Relaxed structures from a DFT study of the bcc Mo(110) / Y-terminated C15 Al2Y(111) junction

They can include metastable forms and reference structures, such as a clean host or a free molecule. Learned potentials proposed many of the starting structures, and made any amorphous part.

The stack (Al54Mo113Y36), relaxed in r2SCAN under constraints:
203
Lattice="11.1795 0 0 3.1534 14.3905 0 0 0 35" pbc="T T F"
Mo 1.527 0.313 6.5
Mo 4.58 0.939 6.5
Mo 7.634 1.564 6.5
Mo 10.687 2.19 6.5
Mo 2.561 2.816 6.5
Mo 5.615 3.441 6.5
Mo 8.668 4.067 6.5
Mo 11.722 4.693 6.5
Mo 3.596 5.318 6.5
Mo 6.649 5.944 6.5
Mo 9.703 6.57 6.5
Mo 1.577 7.195 6.5
Mo 4.63 7.821 6.5
Mo 7.684 8.447 6.5
Mo 10.737 9.072 6.5
Mo 2.611 9.698 6.5
Mo 5.665 10.324 6.5
Mo 8.718 10.949 6.5
Mo 11.772 11.575 6.5
Mo 3.646 12.201 6.5
Mo 6.699 12.826 6.5
Mo 9.753 13.452 6.5
Mo 12.806 14.078 6.5
Mo 0 0 8.729
Mo 3.053 0.626 8.729
Mo 6.107 1.251 8.729
Mo 9.16 1.877 8.729
Mo 1.034 2.503 8.729
Mo 4.088 3.128 8.729
Mo 7.141 3.754 8.729
Mo 10.195 4.38 8.729
Mo 2.069 5.005 8.729
Mo 5.122 5.631 8.729
Mo 8.176 6.257 8.729
Mo 11.229 6.882 8.729
Mo 3.103 7.508 8.729
Mo 6.157 8.134 8.729
Mo 9.21 8.759 8.729
Mo 12.264 9.385 8.729
Mo 4.138 10.011 8.729
Mo 7.191 10.636 8.729
Mo 10.245 11.262 8.729
Mo 13.298 11.888 8.729
Mo 5.172 12.514 8.729
Mo 8.226 13.139 8.729
Mo 11.279 13.765 8.729
Mo 6.642 5.937 10.95
Mo 4.626 7.804 10.948
Mo 7.687 8.438 10.945
Mo 2.615 9.695 10.932
Mo 5.674 10.327 10.948
Mo 8.721 10.96 10.948
Mo 11.78 11.593 10.94
Mo 1.534 0.318 10.979
Mo 4.571 0.933 10.969
Mo 7.635 1.57 10.953
Mo 10.693 2.191 10.99
Mo 2.545 2.81 10.984
Mo 5.609 3.436 10.95
Mo 8.676 4.073 10.967
Mo 11.715 4.686 10.986
Mo 3.577 5.301 10.959
Mo 9.704 6.569 10.964
Mo 12.745 7.185 10.964
Mo 10.735 9.069 10.953
Mo 3.664 12.211 10.961
Mo 6.704 12.819 10.966
Mo 9.755 13.462 10.955
Mo 12.818 14.093 10.954
Mo 7.133 3.763 13.146
Mo 3.103 7.464 13.147
Mo 12.244 9.403 13.117
Mo 4.174 9.989 13.12
Mo 13.315 11.922 13.111
Mo 3.061 0.572 13.224
Mo 6.1 1.253 13.174
Mo 9.152 1.882 13.175
Mo 4.069 3.108 13.183
Mo 10.183 4.4 13.231
Mo 2.029 5.013 13.243
Mo 5.102 5.612 13.161
Mo 8.16 6.27 13.166
Mo 6.152 8.12 13.159
Mo 9.219 8.783 13.153
Mo 7.197 10.607 13.153
Mo 10.258 11.28 13.158
Mo 8.243 13.144 13.184
Mo 11.28 13.789 13.164
Mo 3.193 14.382 13.235
Mo 1.023 2.5 13.311
Mo 11.213 6.884 13.257
Mo 5.19 12.507 13.265
Mo 2.641 9.699 15.067
Mo 2.758 2.848 15.343
Mo 8.628 4.126 15.292
Mo 7.627 8.398 15.318
Mo 8.816 11.009 15.292
Mo 11.874 11.672 15.346
Mo 12.945 14.073 15.297
Mo 4.541 0.829 15.406
Mo 7.499 1.613 15.373
Mo 5.618 3.402 15.368
Mo 3.484 5.291 15.379
Mo 6.61 5.94 15.355
Mo 9.593 6.708 15.421
Mo 12.699 7.365 15.431
Mo 4.575 7.739 15.434
Mo 9.802 13.482 15.398
Mo 10.402 2.147 15.474
Mo 10.79 9.184 15.466
Mo 5.657 10.161 15.458
Mo 3.711 12.048 15.466
Mo 6.809 12.63 15.46
Y 1.641 0.255 16.198
Y 11.603 4.726 16.243
Y 2.512 9.845 17.635
Y 8.191 0.054 17.704
Al 5.595 1.857 17.684
Y 5.308 5.03 17.736
Al 8.084 6.575 17.671
Y 8.102 9.813 17.711
Al 10.715 11.296 17.66
Al 5.361 11.589 17.733
Al 2.691 6.647 17.752
Al 10.861 1.811 18.038
Y 8.12 13.196 18.242
Y 8.274 3.467 18.293
Y 10.961 7.895 18.297
Y 2.595 3.201 18.444
Y 5.438 8.238 18.399
Y 13.938 13.002 18.54
Al 1.071 0.98 20.212
Al 6.642 0.995 20.193
Al 5.318 3.348 20.242
Al 10.936 3.395 20.229
Al 12.376 5.737 20.176
Al 6.798 5.79 20.247
Al 9.548 5.768 20.226
Al 2.613 8.15 20.202
Al 8.201 8.143 20.24
Al 4.076 10.602 20.229
Al 9.651 10.592 20.206
Al 5.522 12.993 20.213
Al 3.88 0.993 20.282
Al 9.473 1.027 20.299
Al 3.93 5.778 20.271
Al 6.808 10.624 20.296
Al 12.412 10.586 20.279
Al 11.098 12.939 20.293
Y 8.1 3.393 21.847
Y 10.997 8.156 21.819
Y 8.303 12.987 21.84
Y 2.505 3.37 21.875
Y 5.407 8.176 21.878
Y 13.921 12.981 21.911
Al 2.437 0.194 22.486
Al 8.004 0.187 22.483
Al 5.344 4.97 22.479
Al 10.941 4.988 22.462
Al 2.642 9.776 22.474
Al 8.251 9.78 22.472
Y 5.283 1.788 23.044
Y 2.598 6.586 23.029
Y 8.17 6.585 23.036
Y 5.498 11.377 23.047
Y 11.07 11.376 23.03
Y 10.852 1.79 23.065
Al 2.457 1.781 24.754
Al 8.047 1.781 24.754
Al 1.12 4.179 24.754
Al 3.914 4.179 24.754
Al 6.709 4.179 24.754
Al 9.504 4.179 24.754
Al 5.372 6.578 24.754
Al 10.961 6.578 24.754
Al 4.034 8.976 24.754
Al 6.829 8.976 24.754
Al 9.624 8.976 24.754
Al 12.418 8.976 24.754
Al 2.696 11.375 24.754
Al 8.286 11.375 24.754
Al 4.153 13.773 24.754
Al 6.948 13.773 24.754
Al 9.743 13.773 24.754
Al 12.538 13.773 24.754
Y 5.243 1.777 26.454
Y 10.832 1.777 26.454
Y 2.567 6.574 26.454
Y 8.157 6.574 26.454
Y 5.481 11.371 26.454
Y 11.071 11.371 26.454
Al 2.491 3.378 27.02
Al 8.081 3.378 27.02
Al 5.406 8.174 27.02
Al 10.995 8.174 27.02
Al 8.32 12.971 27.02
Al 13.91 12.971 27.02
Y 2.415 0.181 27.585
Y 8.005 0.181 27.585
Y 5.33 4.978 27.585
Y 10.919 4.978 27.585
Y 2.654 9.775 27.585
Y 8.244 9.775 27.585

The stack (Al54Mo111Y36), relaxed in r2SCAN under constraints:
201
Lattice="11.1795 0 0 3.1534 14.3905 0 0 0 35" pbc="T T F"
Mo 1.527 0.313 6.5
Mo 4.58 0.939 6.5
Mo 7.634 1.564 6.5
Mo 10.687 2.19 6.5
Mo 2.561 2.816 6.5
Mo 5.615 3.441 6.5
Mo 8.668 4.067 6.5
Mo 11.722 4.693 6.5
Mo 3.596 5.318 6.5
Mo 6.649 5.944 6.5
Mo 9.703 6.57 6.5
Mo 1.577 7.195 6.5
Mo 4.63 7.821 6.5
Mo 7.684 8.447 6.5
Mo 10.737 9.072 6.5
Mo 2.611 9.698 6.5
Mo 5.665 10.324 6.5
Mo 8.718 10.949 6.5
Mo 11.772 11.575 6.5
Mo 3.646 12.201 6.5
Mo 6.699 12.826 6.5
Mo 9.753 13.452 6.5
Mo 12.806 14.078 6.5
Mo 0 0 8.729
Mo 3.053 0.626 8.729
Mo 6.107 1.251 8.729
Mo 9.16 1.877 8.729
Mo 1.034 2.503 8.729
Mo 4.088 3.128 8.729
Mo 7.141 3.754 8.729
Mo 10.195 4.38 8.729
Mo 2.069 5.005 8.729
Mo 5.122 5.631 8.729
Mo 8.176 6.257 8.729
Mo 11.229 6.882 8.729
Mo 3.103 7.508 8.729
Mo 6.157 8.134 8.729
Mo 9.21 8.759 8.729
Mo 12.264 9.385 8.729
Mo 4.138 10.011 8.729
Mo 7.191 10.636 8.729
Mo 10.245 11.262 8.729
Mo 13.298 11.888 8.729
Mo 5.172 12.514 8.729
Mo 8.226 13.139 8.729
Mo 11.279 13.765 8.729
Mo 4.567 0.927 10.922
Mo 7.634 1.58 10.943
Mo 5.624 3.443 10.925
Mo 10.737 9.071 10.948
Mo 12.789 14.082 10.933
Mo 1.515 0.311 10.979
Mo 10.682 2.196 10.967
Mo 2.548 2.804 10.955
Mo 8.672 4.08 10.98
Mo 11.728 4.697 10.958
Mo 3.59 5.313 10.957
Mo 6.659 5.947 10.962
Mo 9.714 6.571 10.963
Mo 1.592 7.184 10.966
Mo 4.641 7.801 10.957
Mo 7.68 8.466 10.966
Mo 2.623 9.691 10.952
Mo 5.665 10.325 10.964
Mo 8.712 10.969 10.963
Mo 11.772 11.577 10.961
Mo 3.651 12.193 10.974
Mo 6.693 12.83 10.968
Mo 9.746 13.456 10.966
Mo 6.107 1.27 13.09
Mo 9.136 1.887 13.144
Mo 4.096 3.094 13.06
Mo 10.204 11.301 13.146
Mo 3.056 0.592 13.208
Mo 1.008 2.522 13.203
Mo 7.113 3.758 13.247
Mo 10.245 4.395 13.227
Mo 5.179 5.568 13.161
Mo 8.228 6.282 13.165
Mo 11.29 6.867 13.195
Mo 3.139 7.451 13.199
Mo 6.192 8.129 13.175
Mo 9.219 8.799 13.159
Mo 12.265 9.375 13.166
Mo 4.151 9.947 13.158
Mo 7.153 10.691 13.224
Mo 13.26 11.903 13.177
Mo 5.165 12.517 13.229
Mo 8.189 13.197 13.212
Mo 11.285 13.802 13.215
Mo 14.26 14.374 13.168
Mo 2.092 4.946 13.257
Mo 1.139 0.181 15.304
Mo 10.511 2.092 15.339
Mo 2.541 2.447 15.345
Mo 3.735 4.863 15.271
Mo 6.937 6.072 15.324
Mo 10.82 9.153 15.296
Mo 2.498 9.648 15.297
Mo 5.564 10.281 15.345
Mo 11.56 11.605 15.292
Mo 3.62 12.091 15.309
Mo 9.719 13.517 15.338
Mo 7.621 1.708 15.403
Mo 5.069 1.83 15.394
Mo 8.83 4.138 15.372
Mo 9.949 6.739 15.357
Mo 1.85 7.175 15.412
Mo 4.736 7.591 15.355
Mo 7.701 8.51 15.367
Mo 8.586 11.013 15.398
Y 6.742 13.489 16.311
Y 11.911 4.522 16.63
Y 12.478 13.937 16.922
Y 6.197 4.132 17.195
Al 6.343 0.942 17.634
Al 0.788 1.343 17.646
Al 8.987 5.82 17.627
Al 3.562 6.108 17.598
Y 9.408 8.991 17.642
Y 3.897 9.211 17.626
Al 6.872 10.627 17.62
Al 12.326 10.669 17.655
Y 3.566 2.651 18.222
Y 9.568 12.247 18.227
Y 9.176 2.71 18.258
Y 6.443 7.485 18.289
Y 12.087 7.546 18.295
Y 4.034 12.385 18.291
Al 2.162 0.333 20.006
Al 4.977 0.284 20.016
Al 7.757 0.293 19.977
Al 10.575 0.33 19.973
Al 0.815 2.725 19.985
Al 6.367 2.653 20.011
Al 2.233 5.114 19.987
Al 4.996 5.086 20.019
Al 7.798 5.073 20.007
Al 10.614 5.093 19.98
Al 6.7 12.313 19.971
Al 12.294 12.317 19.977
Al 3.69 7.465 20.104
Al 2.386 9.92 20.12
Al 7.974 9.899 20.114
Al 10.835 9.924 20.137
Al 9.26 7.412 20.159
Al 5.254 9.931 20.169
Y 3.59 2.69 21.666
Y 9.191 2.685 21.675
Y 6.492 7.474 21.727
Y 12.076 7.475 21.715
Y 3.868 12.315 21.678
Y 9.448 12.305 21.682
Al 6.411 4.271 22.274
Al 12.017 4.299 22.255
Al 3.766 9.102 22.326
Al 9.357 9.095 22.324
Al 6.69 13.895 22.267
Al 12.287 13.895 22.258
Y 0.774 1.107 22.85
Y 6.372 1.1 22.852
Y 3.678 5.893 22.854
Y 9.258 5.88 22.865
Y 6.619 10.695 22.874
Y 12.21 10.701 22.86
Al 3.56 1.093 24.568
Al 9.15 1.093 24.568
Al 2.222 3.491 24.568
Al 5.017 3.491 24.568
Al 7.812 3.491 24.568
Al 10.607 3.491 24.568
Al 6.474 5.89 24.568
Al 12.064 5.89 24.568
Al 2.342 8.288 24.568
Al 5.136 8.288 24.568
Al 7.931 8.288 24.568
Al 10.726 8.288 24.568
Al 3.799 10.687 24.568
Al 9.389 10.687 24.568
Al 5.256 13.085 24.568
Al 8.051 13.085 24.568
Al 10.846 13.085 24.568
Al 13.641 13.085 24.568
Y 0.755 1.089 26.268
Y 6.345 1.089 26.268
Y 3.67 5.886 26.268
Y 9.259 5.886 26.268
Y 6.584 10.683 26.268
Y 12.174 10.683 26.268
Al 3.594 2.69 26.834
Al 9.184 2.69 26.834
Al 6.508 7.487 26.834
Al 12.098 7.487 26.834
Al 3.833 12.283 26.834
Al 9.423 12.283 26.834
Y 6.432 4.29 27.399
Y 12.022 4.29 27.399
Y 3.757 9.087 27.399
Y 9.347 9.087 27.399
Y 6.671 13.884 27.399
Y 12.261 13.884 27.399

The stack (Al54Mo115Y36, net moment 8.7 μB), relaxed in r2SCAN under constraints:
205
Lattice="11.1795 0 0 3.1534 14.3905 0 0 0 35" pbc="T T F"
Mo 1.527 0.313 6.5
Mo 4.58 0.939 6.5
Mo 7.634 1.564 6.5
Mo 10.687 2.19 6.5
Mo 2.561 2.816 6.5
Mo 5.615 3.441 6.5
Mo 8.668 4.067 6.5
Mo 11.722 4.693 6.5
Mo 3.596 5.318 6.5
Mo 6.649 5.944 6.5
Mo 9.703 6.57 6.5
Mo 1.577 7.195 6.5
Mo 4.63 7.821 6.5
Mo 7.684 8.447 6.5
Mo 10.737 9.072 6.5
Mo 2.611 9.698 6.5
Mo 5.665 10.324 6.5
Mo 8.718 10.949 6.5
Mo 11.772 11.575 6.5
Mo 3.646 12.201 6.5
Mo 6.699 12.826 6.5
Mo 9.753 13.452 6.5
Mo 12.806 14.078 6.5
Mo 0 0 8.729
Mo 3.053 0.626 8.729
Mo 6.107 1.251 8.729
Mo 9.16 1.877 8.729
Mo 1.034 2.503 8.729
Mo 4.088 3.128 8.729
Mo 7.141 3.754 8.729
Mo 10.195 4.38 8.729
Mo 2.069 5.005 8.729
Mo 5.122 5.631 8.729
Mo 8.176 6.257 8.729
Mo 11.229 6.882 8.729
Mo 3.103 7.508 8.729
Mo 6.157 8.134 8.729
Mo 9.21 8.759 8.729
Mo 12.264 9.385 8.729
Mo 4.138 10.011 8.729
Mo 7.191 10.636 8.729
Mo 10.245 11.262 8.729
Mo 13.298 11.888 8.729
Mo 5.172 12.514 8.729
Mo 8.226 13.139 8.729
Mo 11.279 13.765 8.729
Mo 2.554 2.82 10.949
Mo 5.619 3.431 10.945
Mo 1.517 0.31 10.967
Mo 4.575 0.93 10.965
Mo 7.63 1.556 10.964
Mo 10.677 2.192 10.955
Mo 8.667 4.065 10.961
Mo 11.723 4.702 10.957
Mo 3.598 5.318 10.956
Mo 6.653 5.934 10.958
Mo 9.71 6.567 10.96
Mo 12.757 7.213 10.952
Mo 4.64 7.819 10.95
Mo 7.699 8.446 10.958
Mo 10.743 9.08 10.965
Mo 2.618 9.712 10.959
Mo 5.674 10.331 10.967
Mo 8.723 10.94 10.969
Mo 11.767 11.575 10.972
Mo 3.637 12.215 10.954
Mo 6.705 12.816 10.96
Mo 9.751 13.441 10.969
Mo 12.799 14.078 10.967
Mo 4.15 10.049 13.15
Mo 11.156 0.036 13.198
Mo 3.048 0.611 13.163
Mo 6.082 1.225 13.188
Mo 9.153 1.883 13.185
Mo 1.004 2.525 13.163
Mo 4.085 3.137 13.173
Mo 7.126 3.73 13.183
Mo 10.187 4.373 13.18
Mo 2.06 5.059 13.176
Mo 5.138 5.583 13.175
Mo 8.185 6.247 13.188
Mo 11.255 6.896 13.175
Mo 3.105 7.515 13.163
Mo 6.199 8.123 13.156
Mo 9.223 8.74 13.19
Mo 12.288 9.398 13.203
Mo 7.204 10.608 13.242
Mo 10.262 11.251 13.212
Mo 13.291 11.916 13.201
Mo 5.169 12.52 13.219
Mo 8.227 13.092 13.195
Mo 11.26 13.756 13.202
Mo 4.68 7.821 15.109
Mo 2.593 2.833 15.166
Mo 9.664 6.514 15.324
Mo 3.736 12.238 15.34
Mo 4.497 0.886 15.375
Mo 7.545 1.487 15.367
Mo 5.549 3.358 15.437
Mo 8.68 4.068 15.353
Mo 11.749 4.788 15.411
Mo 10.898 9.12 15.365
Mo 2.793 9.793 15.404
Mo 11.798 11.606 15.429
Mo 6.559 12.835 15.362
Mo 9.654 13.367 15.41
Mo 12.696 14.128 15.416
Mo 1.371 0.417 15.463
Mo 10.671 2.281 15.469
Mo 3.569 5.356 15.465
Mo 6.598 5.845 15.466
Mo 1.657 7.27 15.499
Mo 7.727 8.277 15.495
Mo 5.811 10.299 15.505
Mo 8.784 10.808 15.474
Y 1.855 2.87 17.683
Al 10.288 4.463 17.665
Y 10.339 7.689 17.743
Y 4.773 7.82 17.675
Y 13.45 12.374 17.744
Al 10.842 14.13 17.698
Y 7.516 3.011 17.761
Al 4.816 4.638 17.803
Al 12.945 9.219 17.754
Y 7.88 12.598 17.767
Al 7.609 9.49 17.862
Al 5.11 14.034 17.916
Y 1.994 6.06 18.449
Y 7.631 6.194 18.435
Y 10.463 10.972 18.438
Y 10.303 1.244 18.46
Y 4.777 1.393 18.468
Y 4.948 10.979 18.526
Al 1.9 1.304 20.317
Al 7.49 1.313 20.299
Al 3.366 3.732 20.29
Al 6.11 3.75 20.333
Al 8.958 3.74 20.317
Al 11.701 3.726 20.297
Al 4.797 6.124 20.27
Al 10.362 6.096 20.327
Al 3.41 8.532 20.32
Al 6.252 8.547 20.307
Al 11.819 8.539 20.284
Al 9.002 8.554 20.346
Al 7.692 10.918 20.332
Al 3.613 13.322 20.346
Al 6.372 13.326 20.328
Al 11.962 13.319 20.276
Al 13.267 10.877 20.363
Al 9.214 13.348 20.369
Y 4.677 1.326 21.943
Y 10.256 1.321 21.939
Y 1.981 6.116 21.93
Y 7.578 6.124 21.95
Y 4.888 10.911 21.979
Y 10.484 10.925 21.96
Al 1.922 2.928 22.54
Al 7.514 2.925 22.549
Al 4.82 7.723 22.54
Al 10.409 7.718 22.551
Al 7.755 12.528 22.566
Al 13.332 12.519 22.557
Y 4.757 4.529 23.096
Y 10.341 4.522 23.1
Y 2.063 9.319 23.112
Y 7.663 9.328 23.112
Y 5.002 14.122 23.11
Y 10.594 14.124 23.11
Al 0.493 2.123 24.829
Al 3.288 2.123 24.829
Al 6.083 2.123 24.829
Al 8.878 2.123 24.829
Al 1.951 4.521 24.829
Al 7.54 4.521 24.829
Al 3.408 6.92 24.829
Al 6.203 6.92 24.829
Al 8.997 6.92 24.829
Al 11.792 6.92 24.829
Al 4.865 9.318 24.829
Al 10.455 9.318 24.829
Al 3.527 11.717 24.829
Al 6.322 11.717 24.829
Al 9.117 11.717 24.829
Al 11.912 11.717 24.829
Al 7.779 14.115 24.829
Al 13.369 14.115 24.829
Y 4.736 4.517 26.53
Y 10.326 4.517 26.53
Y 2.06 9.314 26.53
Y 7.65 9.314 26.53
Y 4.975 14.111 26.53
Y 10.565 14.111 26.53
Al 4.66 1.321 27.095
Al 10.25 1.321 27.095
Al 1.985 6.118 27.095
Al 7.574 6.118 27.095
Al 4.899 10.915 27.095
Al 10.489 10.915 27.095
Y 1.909 2.922 27.66
Y 7.498 2.922 27.66
Y 4.823 7.719 27.66
Y 10.413 7.719 27.66
Y 7.737 12.515 27.66
Y 13.327 12.515 27.66

The stack (Al54Mo114Y36, net moment 8.9 μB), relaxed in r2SCAN under constraints:
204
Lattice="11.1795 0 0 3.1534 14.3905 0 0 0 35" pbc="T T F"
Mo 1.527 0.313 6.5
Mo 4.58 0.939 6.5
Mo 7.634 1.564 6.5
Mo 10.687 2.19 6.5
Mo 2.561 2.816 6.5
Mo 5.615 3.441 6.5
Mo 8.668 4.067 6.5
Mo 11.722 4.693 6.5
Mo 3.596 5.318 6.5
Mo 6.649 5.944 6.5
Mo 9.703 6.57 6.5
Mo 1.577 7.195 6.5
Mo 4.63 7.821 6.5
Mo 7.684 8.447 6.5
Mo 10.737 9.072 6.5
Mo 2.611 9.698 6.5
Mo 5.665 10.324 6.5
Mo 8.718 10.949 6.5
Mo 11.772 11.575 6.5
Mo 3.646 12.201 6.5
Mo 6.699 12.826 6.5
Mo 9.753 13.452 6.5
Mo 12.806 14.078 6.5
Mo 0 0 8.729
Mo 3.053 0.626 8.729
Mo 6.107 1.251 8.729
Mo 9.16 1.877 8.729
Mo 1.034 2.503 8.729
Mo 4.088 3.128 8.729
Mo 7.141 3.754 8.729
Mo 10.195 4.38 8.729
Mo 2.069 5.005 8.729
Mo 5.122 5.631 8.729
Mo 8.176 6.257 8.729
Mo 11.229 6.882 8.729
Mo 3.103 7.508 8.729
Mo 6.157 8.134 8.729
Mo 9.21 8.759 8.729
Mo 12.264 9.385 8.729
Mo 4.138 10.011 8.729
Mo 7.191 10.636 8.729
Mo 10.245 11.262 8.729
Mo 13.298 11.888 8.729
Mo 5.172 12.514 8.729
Mo 8.226 13.139 8.729
Mo 11.279 13.765 8.729
Mo 9.703 6.571 10.948
Mo 4.634 7.814 10.938
Mo 7.693 8.442 10.944
Mo 1.521 0.318 10.982
Mo 4.565 0.932 10.972
Mo 7.627 1.562 10.961
Mo 10.693 2.196 10.98
Mo 2.549 2.816 10.983
Mo 5.596 3.419 10.964
Mo 8.661 4.065 10.954
Mo 11.725 4.695 10.971
Mo 3.59 5.304 10.971
Mo 6.643 5.927 10.95
Mo 1.575 7.186 10.953
Mo 10.741 9.082 10.951
Mo 2.615 9.707 10.951
Mo 5.675 10.327 10.954
Mo 8.725 10.947 10.954
Mo 11.774 11.587 10.958
Mo 3.643 12.215 10.951
Mo 6.704 12.832 10.961
Mo 9.756 13.453 10.959
Mo 12.804 14.095 10.962
Mo 3.094 7.505 13.145
Mo 6.187 8.109 13.138
Mo 4.142 10.026 13.139
Mo 11.165 0.031 13.234
Mo 3.017 0.649 13.244
Mo 6.08 1.231 13.18
Mo 9.143 1.9 13.176
Mo 7.113 3.741 13.161
Mo 10.185 4.4 13.164
Mo 5.128 5.581 13.159
Mo 8.182 6.261 13.156
Mo 11.239 6.914 13.158
Mo 9.219 8.755 13.163
Mo 12.288 9.41 13.167
Mo 7.214 10.601 13.177
Mo 10.263 11.268 13.18
Mo 13.297 11.937 13.17
Mo 5.19 12.503 13.199
Mo 8.234 13.099 13.177
Mo 11.257 13.776 13.19
Mo 1.018 2.526 13.26
Mo 4.057 3.113 13.256
Mo 2.066 4.984 13.272
Mo 4.595 7.805 15.135
Mo 7.493 1.515 15.336
Mo 8.679 4.133 15.294
Mo 9.7 6.583 15.328
Mo 2.679 9.745 15.342
Mo 3.786 12.186 15.324
Mo 6.621 12.749 15.337
Mo 4.484 0.744 15.382
Mo 10.599 2.375 15.417
Mo 5.554 3.366 15.426
Mo 3.677 5.408 15.441
Mo 6.655 5.861 15.396
Mo 1.642 7.318 15.418
Mo 7.689 8.362 15.436
Mo 10.816 9.155 15.351
Mo 5.82 10.217 15.433
Mo 8.834 10.899 15.398
Mo 11.88 11.66 15.393
Mo 9.723 13.414 15.393
Mo 1.317 0.219 15.475
Mo 11.694 4.889 15.45
Mo 12.703 14.21 15.455
Y 2.486 2.845 16.383
Y 5.351 7.778 17.65
Al 5.376 1.439 17.741
Y 8.027 2.956 17.707
Al 2.357 5.958 17.735
Al 8.093 6.174 17.653
Y 10.863 7.619 17.737
Al 10.711 10.898 17.68
Y 13.681 12.462 17.734
Y 8.109 12.658 17.723
Al 10.784 1.16 17.785
Al 5.283 11.053 17.871
Y 10.821 4.388 18.371
Y 5.135 4.552 18.363
Y 2.432 9.269 18.413
Y 8.088 9.401 18.413
Y 11.072 14.07 18.39
Y 5.475 14.207 18.427
Al 0.974 2.116 20.225
Al 3.771 2.146 20.188
Al 6.553 2.126 20.229
Al 2.41 4.507 20.173
Al 3.837 6.905 20.232
Al 6.688 6.923 20.244
Al 10.902 9.34 20.248
Al 9.584 11.729 20.238
Al 9.4 2.109 20.285
Al 8.033 4.556 20.265
Al 9.429 6.908 20.277
Al 12.285 6.886 20.277
Al 5.315 9.357 20.265
Al 4.001 11.733 20.273
Al 6.75 11.735 20.293
Al 12.333 11.698 20.312
Al 13.868 14.147 20.268
Al 8.265 14.19 20.306
Y 5.215 4.532 21.851
Y 10.827 4.522 21.874
Y 2.535 9.325 21.878
Y 8.133 9.337 21.888
Y 11.059 14.131 21.891
Y 5.474 14.155 21.901
Al 2.393 2.93 22.463
Al 7.979 2.945 22.489
Al 5.287 7.721 22.481
Al 10.874 7.722 22.493
Al 8.207 12.538 22.5
Al 13.794 12.525 22.504
Y 2.454 6.132 23.048
Y 8.048 6.131 23.041
Y 5.359 10.929 23.049
Y 10.952 10.928 23.048
Y 5.15 1.34 23.057
Y 10.72 1.328 23.06
Al 2.344 1.34 24.768
Al 7.934 1.34 24.768
Al 1.006 3.738 24.768
Al 3.801 3.738 24.768
Al 6.596 3.738 24.768
Al 9.391 3.738 24.768
Al 5.258 6.137 24.768
Al 10.848 6.137 24.768
Al 3.92 8.535 24.768
Al 6.715 8.535 24.768
Al 9.51 8.535 24.768
Al 12.305 8.535 24.768
Al 2.583 10.933 24.768
Al 8.173 10.933 24.768
Al 4.04 13.332 24.768
Al 6.835 13.332 24.768
Al 9.63 13.332 24.768
Al 12.425 13.332 24.768
Y 5.148 1.344 26.468
Y 10.738 1.344 26.468
Y 2.473 6.141 26.468
Y 8.063 6.141 26.468
Y 5.387 10.937 26.468
Y 10.977 10.937 26.468
Al 5.224 4.54 27.034
Al 10.814 4.54 27.034
Al 2.549 9.337 27.034
Al 8.138 9.337 27.034
Al 5.463 14.134 27.034
Al 11.053 14.134 27.034
Y 2.386 2.939 27.599
Y 7.975 2.939 27.599
Y 5.3 7.736 27.599
Y 10.89 7.736 27.599
Y 8.214 12.533 27.599
Y 13.804 12.533 27.599
